Relaxed structures from a DFT study of Mn substituting for Al at the (112)[1-10] symmetric tilt grain boundary in θ-CuAl2

They can include metastable forms and reference structures, such as a clean host or a free molecule. Learned potentials proposed many of the starting structures, and made any amorphous part.

A periodic cell (91 Al, 46 Cu and 1 Mn atoms, net moment 3.9 μB), relaxed in r2SCAN with the first 26 atoms held:
138
Lattice="8.4873 4.8752 0 0 9.7504 0 0 0 24.1337" pbc="T T T"
Cu 2.206 10.492 0.028
Al 5.259 6.214 0.235
Cu 5.397 8.657 0.212
Al 5.373 11.349 0.301
Al 1.018 3.475 0.866
Al 1.043 8.431 1.056
Cu 7.33 7.245 1.544
Cu 3.241 7.186 1.645
Cu 7.439 12.091 1.563
Cu 3.236 2.311 1.651
Al 3.938 4.649 1.85
Al 6.684 4.675 1.794
Al 3.839 9.618 1.832
Al 6.823 9.653 1.849
Cu 1.075 7.252 22.241
Cu 5.279 7.357 22.188
Al 4.603 9.841 22.171
Cu 5.276 12.266 22.185
Cu 1.073 2.346 22.286
Al 7.438 8.477 22.813
Al 7.352 13.242 23.09
Al 3.236 3.047 23.456
Al 3.141 7.976 23.458
Al 8.261 5.855 23.911
Al 8.46 10.733 23.936
Cu 2.489 5.522 24.067
Al 1.087 1.111 2.412
Al 1.13 5.884 2.395
Al 5.324 7.295 3.09
Al 5.346 12.128 3.077
Cu 7.453 6.041 3.747
Al 2.425 3.535 3.829
Cu 3.23 6.007 3.818
Al 2.44 8.409 3.832
Al 8.252 8.428 3.788
Cu 3.224 10.894 3.837
Cu 7.492 10.931 3.802
Al 8.258 13.331 3.774
Al 5.358 4.733 4.463
Al 5.352 9.611 4.47
Al 1.098 1.23 5.227
Al 1.118 6.103 5.232
Al 4.007 2.378 5.9
Cu 3.236 4.81 5.901
Cu 7.483 4.847 5.854
Al 3.995 7.253 5.903
Al 6.715 7.279 5.87
Cu 3.229 9.698 5.911
Cu 7.476 9.717 5.869
Al 6.718 12.167 5.884
Al 1.108 3.576 6.54
Al 1.105 8.448 6.551
Al 5.374 4.911 7.292
Al 5.352 9.778 7.303
Al 8.272 6.142 7.947
Al 8.275 11.012 7.94
Cu 3.255 3.627 7.989
Al 2.459 6.057 7.991
Cu 3.228 8.477 7.984
Cu 7.482 8.517 7.951
Al 2.457 10.961 8.001
Cu 7.49 13.407 7.967
Al 5.358 7.237 8.625
Al 5.385 12.127 8.618
Al 1.118 3.586 9.337
Al 1.117 8.748 9.359
Al 6.739 9.864 9.849
Al 6.839 4.99 9.925
Al 3.886 9.703 10.028
Cu 3.28 2.387 10.09
Al 3.951 4.785 10.082
Cu 3.22 7.252 10.105
Cu 7.387 7.4 10.194
Cu 7.417 12.255 10.221
Al 1.056 6.126 10.646
Mn 1.181 1.326 11.091
Al 5.321 6.672 11.388
Al 5.251 11.537 11.408
Al 0.123 3.87 11.834
Al 0.216 8.747 11.861
Cu 6.076 9.092 12.043
Cu 6.236 4.093 12.086
Cu 3.063 5.95 12.24
Al 3.099 3.258 12.348
Al 3.177 8.402 12.294
Al 7.497 11.157 12.902
Al 7.49 6.205 12.964
Cu 1.146 7.377 13.644
Cu 1.051 2.543 13.655
Cu 5.261 7.43 13.711
Cu 5.24 12.303 13.728
Al 1.775 9.963 13.835
Al 1.671 4.982 13.923
Al 4.634 5.01 13.879
Al 4.54 9.96 13.906
Al 7.362 8.724 14.441
Al 7.382 13.548 14.456
Al 3.143 2.5 15.145
Al 3.166 7.344 15.153
Al 0.221 1.301 15.835
Al 0.226 6.204 15.844
Cu 1.024 8.599 15.804
Cu 0.992 3.696 15.861
Cu 5.261 3.741 15.895
Al 6.036 6.217 15.888
Cu 5.257 8.62 15.88
Al 6.053 11.092 15.885
Al 3.134 5.019 16.531
Al 3.133 9.891 16.521
Al 7.366 8.534 17.284
Al 7.385 13.408 17.278
Al 1.78 2.465 17.932
Cu 1.012 4.912 17.925
Al 1.772 7.348 17.922
Cu 1.011 9.782 17.909
Cu 5.252 4.935 17.972
Al 4.485 7.377 17.963
Cu 5.255 9.819 17.973
Al 4.488 12.25 17.964
Al 7.381 6.186 18.584
Al 7.383 11.061 18.589
Al 3.133 4.85 19.367
Al 3.129 9.725 19.352
Cu 1.003 1.231 20.009
Al 0.203 3.611 19.989
Cu 1.003 6.11 20.01
Al 0.218 8.495 19.994
Al 6.04 3.679 20.051
Cu 5.258 6.148 20.052
Al 6.028 8.563 20.063
Cu 5.26 11.01 20.069
Al 3.127 2.498 20.688
Al 3.13 7.388 20.683
Al 7.384 5.941 21.375
Al 7.397 10.927 21.398
Al 1.726 4.748 21.908
Al 1.757 9.656 21.92
Al 4.548 4.927 22.08

A periodic cell (91 Al, 46 Cu and 1 Mn atoms, net moment 2.8 μB), relaxed in r2SCAN with the first 26 atoms held:
138
Lattice="8.4873 4.8752 0 0 9.7504 0 0 0 24.1337" pbc="T T T"
Cu 2.206 10.492 0.028
Al 5.259 6.214 0.235
Cu 5.397 8.657 0.212
Al 5.373 11.349 0.301
Al 1.018 3.475 0.866
Al 1.043 8.431 1.056
Cu 7.33 7.245 1.544
Cu 3.241 7.186 1.645
Cu 7.439 12.091 1.563
Cu 3.236 2.311 1.651
Al 3.938 4.649 1.85
Al 6.684 4.675 1.794
Al 3.839 9.618 1.832
Al 6.823 9.653 1.849
Cu 1.075 7.252 22.241
Cu 5.279 7.357 22.188
Al 4.603 9.841 22.171
Cu 5.276 12.266 22.185
Cu 1.073 2.346 22.286
Al 7.438 8.477 22.813
Al 7.352 13.242 23.09
Al 3.236 3.047 23.456
Al 3.141 7.976 23.458
Al 8.261 5.855 23.911
Al 8.46 10.733 23.936
Cu 2.489 5.522 24.067
Al 1.083 1.111 2.408
Al 1.125 5.886 2.395
Al 5.326 7.297 3.091
Al 5.347 12.13 3.079
Al 2.418 3.543 3.82
Cu 3.227 6.013 3.799
Cu 7.453 6.038 3.754
Al 2.441 8.414 3.833
Al 8.246 8.429 3.792
Cu 3.222 10.903 3.829
Cu 7.49 10.933 3.806
Al 8.257 13.33 3.778
Al 5.356 4.741 4.462
Al 5.357 9.617 4.471
Al 1.098 1.23 5.226
Al 1.116 6.112 5.229
Al 4.01 2.398 5.879
Cu 3.23 4.837 5.884
Cu 7.487 4.842 5.862
Al 3.995 7.274 5.885
Al 6.708 7.278 5.874
Cu 3.234 9.712 5.896
Cu 7.482 9.716 5.879
Al 6.727 12.16 5.894
Al 1.107 3.582 6.543
Al 1.117 8.457 6.567
Al 5.381 4.91 7.287
Al 5.356 9.795 7.308
Cu 3.24 3.653 7.947
Al 2.463 6.103 7.972
Al 8.249 6.092 7.989
Cu 3.239 8.54 7.987
Cu 7.484 8.526 7.968
Al 2.459 10.981 7.965
Al 8.266 10.988 7.992
Cu 7.499 13.407 7.976
Al 5.366 7.258 8.557
Al 5.394 12.172 8.582
Al 1.126 3.796 9.359
Al 1.111 8.618 9.393
Al 6.662 9.851 9.924
Cu 3.24 2.503 10.048
Al 4.082 4.977 9.96
Al 6.811 4.914 10.095
Cu 3.207 7.316 10.079
Cu 7.512 7.307 10.107
Al 3.943 9.836 10.075
Cu 7.55 12.201 10.164
Al 1.132 1.217 10.774
Al 1.174 6.158 10.895
Al 5.356 7.353 11.255
Al 5.359 12.369 11.305
Al 8.322 8.787 11.84
Al 2.817 3.74 12.105
Al 3.023 8.547 12.238
Cu 5.591 9.739 12.194
Mn 3.188 11.066 12.34
Cu 7.494 13.631 12.269
Cu 3.272 6.144 12.415
Al 7.521 11.181 12.744
Al 7.384 6.318 12.785
Al 5.114 4.859 13.435
Cu 1.046 7.472 13.541
Cu 0.997 2.612 13.565
Al 1.228 9.914 13.572
Cu 5.204 7.456 13.658
Cu 5.307 12.092 13.695
Al 1.464 5.109 13.824
Al 4.219 9.877 14.242
Al 7.275 8.779 14.434
Al 7.379 13.427 14.641
Al 3.085 2.483 15
Al 3.098 7.295 15.092
Al 0.198 1.33 15.84
Cu 0.983 3.727 15.803
Cu 5.182 3.723 15.785
Al 5.988 6.152 15.811
Cu 1.045 8.633 15.807
Al 0.22 6.237 15.889
Cu 5.243 8.544 15.921
Al 6.047 11.066 15.956
Al 3.116 4.997 16.474
Al 3.098 9.932 16.641
Al 7.374 8.531 17.272
Al 7.356 13.408 17.331
Al 1.756 2.479 17.913
Cu 1.014 4.912 17.908
Cu 5.239 4.908 17.932
Al 1.77 7.361 17.921
Cu 0.986 9.787 17.935
Al 4.48 7.342 17.971
Cu 5.242 9.792 18.001
Al 4.473 12.242 17.956
Al 7.364 6.187 18.574
Al 7.372 11.041 18.595
Al 3.129 4.844 19.338
Al 3.123 9.72 19.395
Cu 1.001 1.239 20.017
Al 0.202 3.612 19.98
Al 6.027 3.671 20.037
Cu 1.001 6.103 20.005
Cu 5.253 6.131 20.042
Al 0.212 8.492 20.007
Al 6.027 8.551 20.066
Cu 5.253 11.007 20.08
Al 3.127 2.501 20.694
Al 3.129 7.374 20.689
Al 7.379 5.944 21.371
Al 7.393 10.932 21.396
Al 1.719 4.746 21.909
Al 1.743 9.655 21.93
Al 4.546 4.924 22.074

A periodic cell (92 Al and 46 Cu atoms), relaxed in r2SCAN with the first 26 atoms held:
138
Lattice="8.4873 4.8752 0 0 9.7504 0 0 0 24.1337" pbc="T T T"
Cu 2.206 10.492 0.028
Al 5.259 6.214 0.235
Cu 5.397 8.657 0.212
Al 5.373 11.349 0.301
Al 1.018 3.475 0.866
Al 1.043 8.431 1.056
Cu 7.33 7.245 1.544
Cu 3.241 7.186 1.645
Cu 7.439 12.091 1.563
Cu 3.236 2.311 1.651
Al 3.938 4.649 1.85
Al 6.684 4.675 1.794
Al 3.839 9.618 1.832
Al 6.823 9.653 1.849
Cu 1.075 7.252 22.241
Cu 5.279 7.357 22.188
Al 4.603 9.841 22.171
Cu 5.276 12.266 22.185
Cu 1.073 2.346 22.286
Al 7.438 8.477 22.813
Al 7.352 13.242 23.09
Al 3.236 3.047 23.456
Al 3.141 7.976 23.458
Al 8.261 5.855 23.911
Al 8.46 10.733 23.936
Cu 2.489 5.522 24.067
Al 1.084 1.107 2.409
Al 1.127 5.883 2.394
Al 5.323 7.309 3.089
Al 5.345 12.139 3.078
Cu 7.448 6.052 3.747
Al 2.419 3.551 3.82
Cu 3.227 6.025 3.802
Al 2.43 8.427 3.828
Al 8.251 8.441 3.789
Cu 3.221 10.912 3.833
Cu 7.488 10.944 3.801
Al 8.252 13.344 3.775
Al 5.35 4.747 4.456
Al 5.349 9.626 4.47
Al 1.089 1.249 5.219
Al 1.116 6.131 5.227
Al 4.002 2.416 5.895
Cu 3.23 4.848 5.885
Cu 7.477 4.866 5.858
Al 3.992 7.291 5.885
Al 6.706 7.305 5.859
Cu 3.217 9.735 5.906
Cu 7.478 9.749 5.874
Al 6.714 12.188 5.885
Al 1.106 3.594 6.531
Al 1.105 8.479 6.562
Al 5.371 4.934 7.283
Al 5.35 9.848 7.297
Al 8.25 6.14 7.949
Cu 7.471 8.574 7.946
Cu 3.226 3.678 7.971
Al 2.446 6.128 7.96
Cu 3.228 8.557 7.985
Al 2.443 11.006 8
Al 8.255 11.037 7.97
Cu 7.49 13.446 7.974
Al 5.365 7.3 8.552
Al 5.38 12.197 8.641
Al 1.081 3.827 9.336
Al 1.109 8.675 9.398
Al 4.132 5.028 9.914
Al 6.68 9.887 9.934
Al 4.011 9.825 10.02
Cu 3.264 2.492 10.1
Al 6.883 4.991 10.083
Cu 3.225 7.343 10.074
Cu 7.483 7.382 10.062
Cu 7.493 12.245 10.143
Al 1.031 1.299 10.81
Al 1.112 6.255 10.898
Al 5.394 7.319 11.29
Al 5.423 3.128 11.393
Al 2.346 3.956 11.764
Cu 0.052 8.902 11.848
Al 8.124 8.76 11.967
Al 2.963 8.558 12.201
Cu 5.587 9.712 12.208
Cu 3.266 6.163 12.339
Al 3.331 11.277 12.361
Al 7.462 11.329 12.603
Al 7.403 6.151 12.961
Cu 1.08 2.619 13.543
Al 4.849 4.829 13.607
Cu 1.101 7.355 13.56
Cu 5.211 7.441 13.671
Cu 5.305 12.045 13.682
Al 1.41 9.912 13.771
Al 1.884 5.051 14.055
Al 4.265 9.804 14.27
Al 7.399 13.463 14.375
Al 7.323 8.741 14.532
Al 3.135 2.426 15.165
Al 3.123 7.306 15.162
Cu 1.011 3.672 15.842
Cu 5.255 3.674 15.786
Al 6.029 6.118 15.805
Al 0.224 6.18 15.849
Cu 0.997 8.575 15.811
Al 0.193 1.313 15.867
Cu 5.272 8.485 15.952
Al 6.076 11.022 15.955
Al 3.161 4.975 16.538
Al 3.095 9.842 16.64
Al 7.374 13.379 17.242
Al 7.391 8.496 17.331
Al 1.778 2.45 17.94
Cu 1.027 4.892 17.925
Cu 5.264 4.88 17.926
Al 1.759 7.331 17.92
Cu 0.99 9.757 17.931
Al 4.473 7.316 17.992
Cu 5.247 9.769 18.004
Al 4.494 12.215 17.953
Al 7.375 6.149 18.587
Al 7.38 11.031 18.596
Al 3.143 4.829 19.361
Al 3.129 9.701 19.403
Cu 1.008 1.217 20.019
Al 0.211 3.595 19.994
Al 6.037 3.656 20.034
Cu 1.003 6.095 20.012
Cu 5.264 6.115 20.041
Al 0.216 8.479 20.002
Al 6.033 8.54 20.075
Cu 5.258 10.996 20.079
Al 3.129 2.487 20.695
Al 3.136 7.358 20.692
Al 7.382 5.938 21.375
Al 7.394 10.93 21.399
Al 1.722 4.743 21.914
Al 1.742 9.649 21.935
Al 4.552 4.92 22.075

A periodic cell (91 Al, 46 Cu and 1 Mn atoms, net moment 3.7 μB), relaxed in r2SCAN with the first 26 atoms held:
138
Lattice="8.4873 4.8752 0 0 9.7504 0 0 0 24.1337" pbc="T T T"
Cu 2.206 10.492 0.028
Al 5.259 6.214 0.235
Cu 5.397 8.657 0.212
Al 5.373 11.349 0.301
Al 1.018 3.475 0.866
Al 1.043 8.431 1.056
Cu 7.33 7.245 1.544
Cu 3.241 7.186 1.645
Cu 7.439 12.091 1.563
Cu 3.236 2.311 1.651
Al 3.938 4.649 1.85
Al 6.684 4.675 1.794
Al 3.839 9.618 1.832
Al 6.823 9.653 1.849
Cu 1.075 7.252 22.241
Cu 5.279 7.357 22.188
Al 4.603 9.841 22.171
Cu 5.276 12.266 22.185
Cu 1.073 2.346 22.286
Al 7.438 8.477 22.813
Al 7.352 13.242 23.09
Al 3.236 3.047 23.456
Al 3.141 7.976 23.458
Al 8.261 5.855 23.911
Al 8.46 10.733 23.936
Cu 2.489 5.522 24.067
Al 1.088 1.111 2.411
Al 1.131 5.883 2.398
Al 5.323 7.294 3.091
Al 5.345 12.127 3.078
Cu 7.452 6.041 3.745
Al 2.425 3.536 3.832
Cu 3.231 6.003 3.821
Al 2.441 8.408 3.832
Al 8.252 8.428 3.787
Cu 3.222 10.896 3.838
Cu 7.489 10.929 3.8
Al 8.255 13.328 3.772
Al 5.35 4.732 4.466
Al 5.351 9.612 4.471
Al 1.096 1.23 5.224
Al 1.116 6.097 5.229
Cu 7.474 4.847 5.849
Al 3.996 2.382 5.913
Cu 3.228 4.811 5.918
Al 3.99 7.253 5.906
Al 6.709 7.281 5.867
Cu 3.229 9.697 5.912
Cu 7.472 9.718 5.87
Al 6.704 12.164 5.873
Al 1.103 3.57 6.544
Al 1.105 8.443 6.528
Al 5.358 4.912 7.295
Al 5.351 9.785 7.312
Al 8.271 6.135 7.934
Al 8.282 11.02 7.936
Cu 7.484 13.401 7.949
Cu 3.229 3.628 8.02
Al 2.459 6.071 8.012
Cu 3.227 8.486 7.995
Cu 7.48 8.524 7.952
Al 2.452 10.958 7.998
Al 5.354 7.242 8.624
Al 5.356 12.135 8.627
Al 1.087 3.714 9.35
Al 1.103 8.696 9.319
Al 6.723 4.978 9.857
Al 6.756 9.885 9.855
Al 3.947 9.712 10.026
Cu 3.203 2.368 10.137
Cu 3.209 7.275 10.13
Al 3.867 4.782 10.15
Cu 7.417 7.377 10.163
Cu 7.423 12.29 10.213
Al 1.052 6.159 10.781
Al 1.124 1.405 11.043
Al 5.348 6.672 11.398
Al 5.262 11.621 11.385
Al 0.235 8.781 11.853
Al 8.479 8.78 11.884
Cu 5.947 9.151 12.021
Cu 6.292 4.16 12.107
Cu 3.097 5.985 12.3
Al 3.222 8.42 12.309
Al 3.113 3.228 12.427
Al 7.469 11.166 12.931
Al 7.426 6.202 13.14
Cu 1.002 2.543 13.625
Cu 1.17 7.366 13.615
Cu 5.216 7.439 13.721
Cu 5.291 12.319 13.716
Al 1.703 4.937 13.948
Al 4.612 4.976 13.934
Al 1.809 9.981 13.869
Al 4.505 10.01 13.941
Al 7.323 8.754 14.463
Al 7.418 13.516 14.477
Mn 3.134 2.459 15.184
Al 3.16 7.304 15.19
Al 0.26 1.302 15.826
Al 0.218 6.192 15.845
Cu 1.037 8.57 15.811
Cu 0.932 3.711 15.874
Cu 5.318 3.747 15.914
Al 6.057 6.22 15.897
Cu 5.245 8.611 15.892
Al 6.028 11.098 15.894
Al 3.135 4.935 16.53
Al 3.132 9.877 16.533
Al 7.353 8.532 17.3
Al 7.401 13.399 17.295
Al 1.787 2.469 17.899
Cu 1.004 4.915 17.941
Al 1.772 7.338 17.931
Cu 1.009 9.771 17.916
Al 4.479 12.256 17.937
Cu 5.266 4.942 17.983
Al 4.488 7.37 17.973
Cu 5.255 9.811 17.985
Al 7.39 6.182 18.595
Al 7.377 11.056 18.607
Al 3.136 4.866 19.368
Al 3.128 9.717 19.354
Cu 1.015 1.236 20.002
Al 0.207 3.608 19.988
Al 6.037 3.677 20.049
Cu 1 6.109 20.02
Al 0.216 8.494 19.998
Cu 5.266 6.147 20.062
Al 6.03 8.565 20.067
Cu 5.249 11.015 20.064
Al 3.127 2.507 20.681
Al 3.131 7.386 20.684
Al 7.393 5.932 21.377
Al 7.389 10.925 21.404
Al 1.725 4.746 21.912
Al 1.757 9.659 21.919
Al 4.546 4.925 22.081

A periodic cell (91 Al, 46 Cu and 1 Mn atoms, net moment 3.7 μB), relaxed in r2SCAN with the first 26 atoms held:
138
Lattice="8.4873 4.8752 0 0 9.7504 0 0 0 24.1337" pbc="T T T"
Cu 2.206 10.492 0.028
Al 5.259 6.214 0.235
Cu 5.397 8.657 0.212
Al 5.373 11.349 0.301
Al 1.018 3.475 0.866
Al 1.043 8.431 1.056
Cu 7.33 7.245 1.544
Cu 3.241 7.186 1.645
Cu 7.439 12.091 1.563
Cu 3.236 2.311 1.651
Al 3.938 4.649 1.85
Al 6.684 4.675 1.794
Al 3.839 9.618 1.832
Al 6.823 9.653 1.849
Cu 1.075 7.252 22.241
Cu 5.279 7.357 22.188
Al 4.603 9.841 22.171
Cu 5.276 12.266 22.185
Cu 1.073 2.346 22.286
Al 7.438 8.477 22.813
Al 7.352 13.242 23.09
Al 3.236 3.047 23.456
Al 3.141 7.976 23.458
Al 8.261 5.855 23.911
Al 8.46 10.733 23.936
Cu 2.489 5.522 24.067
Al 1.09 1.11 2.409
Al 1.132 5.883 2.397
Al 5.325 7.295 3.091
Al 5.349 12.129 3.076
Cu 7.457 6.043 3.742
Al 2.43 3.538 3.833
Cu 3.236 6.006 3.819
Al 2.446 8.408 3.833
Al 8.258 8.43 3.785
Cu 3.23 10.898 3.836
Cu 7.494 10.931 3.801
Al 8.26 13.331 3.769
Al 5.358 4.735 4.464
Al 5.361 9.614 4.472
Al 1.105 1.232 5.22
Al 1.125 6.102 5.229
Cu 7.485 4.849 5.845
Al 4.01 2.387 5.905
Cu 3.241 4.818 5.916
Al 4.009 7.256 5.9
Al 6.727 7.286 5.869
Cu 3.243 9.7 5.907
Cu 7.485 9.721 5.873
Al 6.717 12.166 5.877
Al 1.12 3.575 6.541
Al 1.12 8.449 6.532
Al 5.375 4.92 7.297
Al 5.371 9.792 7.313
Al 8.295 6.142 7.92
Al 8.304 11.031 7.934
Cu 7.502 13.409 7.948
Cu 3.248 3.633 8.009
Al 2.478 6.08 8.009
Cu 3.251 8.491 7.985
Cu 7.509 8.53 7.958
Al 2.471 10.96 7.988
Al 5.386 7.252 8.628
Al 5.383 12.146 8.624
Al 1.127 8.711 9.321
Al 1.12 3.721 9.359
Al 6.781 4.997 9.866
Al 6.791 9.896 9.859
Al 3.985 9.715 10.011
Cu 3.23 2.376 10.114
Al 3.944 4.804 10.104
Cu 3.243 7.288 10.12
Cu 7.466 7.382 10.174
Cu 7.442 12.308 10.223
Al 1.083 6.184 10.783
Al 1.198 1.433 11.146
Al 5.386 6.712 11.396
Al 5.263 11.617 11.382
Al 0.018 3.943 11.874
Al 0.247 8.807 11.868
Cu 5.989 9.175 12.029
Cu 6.279 4.159 12.087
Cu 3.149 5.983 12.274
Al 3.154 8.443 12.296
Al 3.132 3.307 12.366
Al 7.462 11.181 12.92
Al 7.503 6.207 13.137
Cu 1.044 2.639 13.635
Cu 1.139 7.357 13.609
Cu 5.279 7.458 13.711
Cu 5.263 12.328 13.718
Mn 1.72 9.964 13.807
Al 1.707 5.007 13.93
Al 4.681 5.031 13.903
Al 4.463 9.989 13.921
Al 7.349 8.782 14.462
Al 7.433 13.531 14.471
Al 3.117 2.49 15.113
Al 3.157 7.371 15.106
Al 0.288 1.294 15.807
Cu 1.016 8.546 15.842
Cu 0.997 3.724 15.875
Cu 5.261 3.74 15.895
Al 0.213 6.191 15.857
Al 6.082 6.237 15.906
Cu 5.248 8.626 15.883
Al 6.033 11.086 15.878
Al 3.133 5.04 16.527
Al 3.093 9.885 16.486
Al 7.362 8.538 17.287
Al 7.381 13.398 17.29
Al 1.761 2.469 17.942
Cu 1.005 4.912 17.944
Al 1.768 7.343 17.938
Cu 1.002 9.78 17.921
Cu 5.248 4.935 17.967
Al 4.488 7.376 17.96
Cu 5.23 9.822 17.967
Al 4.47 12.252 17.956
Al 7.381 6.186 18.581
Al 7.369 11.055 18.602
Al 3.116 9.724 19.345
Al 3.131 4.85 19.366
Cu 0.997 1.23 20.017
Al 0.192 3.608 19.996
Al 6.033 3.676 20.047
Cu 0.998 6.11 20.018
Al 0.209 8.494 20.005
Cu 5.257 6.146 20.052
Al 6.017 8.564 20.058
Cu 5.245 11.01 20.063
Al 3.121 2.498 20.689
Al 3.129 7.387 20.682
Al 7.379 5.941 21.378
Al 7.387 10.929 21.401
Al 1.725 4.745 21.91
Al 1.755 9.656 21.923
Al 4.544 4.926 22.079

A periodic cell (91 Al, 46 Cu and 1 Mn atoms, net moment 3.9 μB), relaxed in r2SCAN with the first 26 atoms held:
138
Lattice="8.4873 4.8752 0 0 9.7504 0 0 0 24.1337" pbc="T T T"
Cu 2.206 10.492 0.028
Al 5.259 6.214 0.235
Cu 5.397 8.657 0.212
Al 5.373 11.349 0.301
Al 1.018 3.475 0.866
Al 1.043 8.431 1.056
Cu 7.33 7.245 1.544
Cu 3.241 7.186 1.645
Cu 7.439 12.091 1.563
Cu 3.236 2.311 1.651
Al 3.938 4.649 1.85
Al 6.684 4.675 1.794
Al 3.839 9.618 1.832
Al 6.823 9.653 1.849
Cu 1.075 7.252 22.241
Cu 5.279 7.357 22.188
Al 4.603 9.841 22.171
Cu 5.276 12.266 22.185
Cu 1.073 2.346 22.286
Al 7.438 8.477 22.813
Al 7.352 13.242 23.09
Al 3.236 3.047 23.456
Al 3.141 7.976 23.458
Al 8.261 5.855 23.911
Al 8.46 10.733 23.936
Cu 2.489 5.522 24.067
Al 1.087 1.111 2.408
Al 1.13 5.883 2.395
Al 5.322 7.293 3.088
Al 5.345 12.128 3.076
Cu 7.451 6.042 3.741
Al 2.423 3.536 3.831
Cu 3.23 6.004 3.818
Al 2.439 8.406 3.829
Al 8.253 8.428 3.785
Cu 3.222 10.896 3.836
Cu 7.489 10.93 3.797
Al 8.255 13.329 3.768
Al 5.348 4.735 4.461
Al 5.35 9.611 4.468
Al 1.094 1.23 5.219
Al 1.115 6.097 5.227
Cu 7.473 4.848 5.841
Al 3.994 2.381 5.909
Cu 3.228 4.812 5.915
Al 3.994 7.251 5.904
Al 6.712 7.284 5.862
Cu 3.226 9.694 5.905
Cu 7.47 9.72 5.865
Al 6.704 12.164 5.865
Al 1.102 3.572 6.541
Al 1.102 8.445 6.527
Al 5.356 4.913 7.288
Al 5.349 9.783 7.303
Al 8.273 6.138 7.918
Cu 7.483 8.525 7.948
Al 8.278 11.022 7.929
Cu 7.482 13.403 7.935
Cu 3.226 3.63 8.015
Al 2.451 6.071 8.005
Cu 3.217 8.485 7.986
Al 2.443 10.957 7.985
Al 5.351 7.249 8.617
Al 5.35 12.13 8.615
Al 1.091 8.688 9.341
Al 1.088 3.732 9.357
Al 6.731 4.991 9.834
Al 6.751 9.883 9.845
Al 3.935 9.71 10.004
Cu 3.191 2.366 10.118
Al 3.892 4.793 10.127
Cu 3.206 7.27 10.117
Cu 7.422 7.381 10.166
Cu 7.405 12.288 10.187
Al 1.042 6.186 10.83
Al 1.13 1.39 11.061
Al 5.344 6.704 11.376
Al 5.243 11.579 11.387
Al 0.123 8.777 11.886
Al 8.475 8.794 11.879
Cu 6.17 4.143 12.023
Cu 5.972 9.158 12.02
Cu 3.118 6.003 12.312
Al 3.194 8.444 12.284
Al 3.105 3.288 12.367
Al 7.424 11.181 13.047
Al 7.415 6.186 13.117
Cu 1.024 2.551 13.621
Cu 1.169 7.378 13.592
Cu 5.226 7.461 13.702
Cu 5.198 12.321 13.711
Al 1.721 9.942 13.841
Al 1.657 4.975 13.904
Al 4.681 5.006 13.896
Al 4.496 9.989 13.935
Al 7.343 8.728 14.456
Mn 7.408 13.581 14.459
Al 3.111 2.503 15.137
Al 3.173 7.329 15.149
Al 0.227 1.272 15.84
Al 0.239 6.244 15.827
Cu 1.09 8.589 15.83
Cu 0.974 3.699 15.856
Cu 5.219 3.738 15.913
Al 6.044 6.196 15.893
Cu 5.266 8.627 15.88
Al 6.059 11.138 15.868
Al 3.124 5.015 16.533
Al 3.141 9.898 16.531
Al 7.393 13.43 17.23
Al 7.367 8.523 17.29
Al 1.768 2.467 17.931
Cu 1 4.919 17.919
Al 1.788 7.347 17.93
Cu 1.024 9.783 17.929
Cu 5.247 4.936 17.984
Al 4.501 7.379 17.967
Cu 5.264 9.829 17.964
Al 4.476 12.252 17.971
Al 7.384 6.172 18.599
Al 7.384 11.091 18.581
Al 3.127 4.856 19.37
Al 3.14 9.735 19.363
Cu 1.009 1.237 20.018
Al 0.201 3.614 19.988
Al 6.042 3.68 20.048
Cu 1.002 6.112 20.009
Al 0.215 8.498 19.989
Cu 5.258 6.15 20.058
Al 6.027 8.566 20.063
Cu 5.262 11.011 20.067
Al 3.13 2.503 20.689
Al 3.129 7.389 20.682
Al 7.385 5.938 21.379
Al 7.396 10.927 21.395
Al 1.724 4.748 21.909
Al 1.754 9.655 21.924
Al 4.544 4.927 22.081
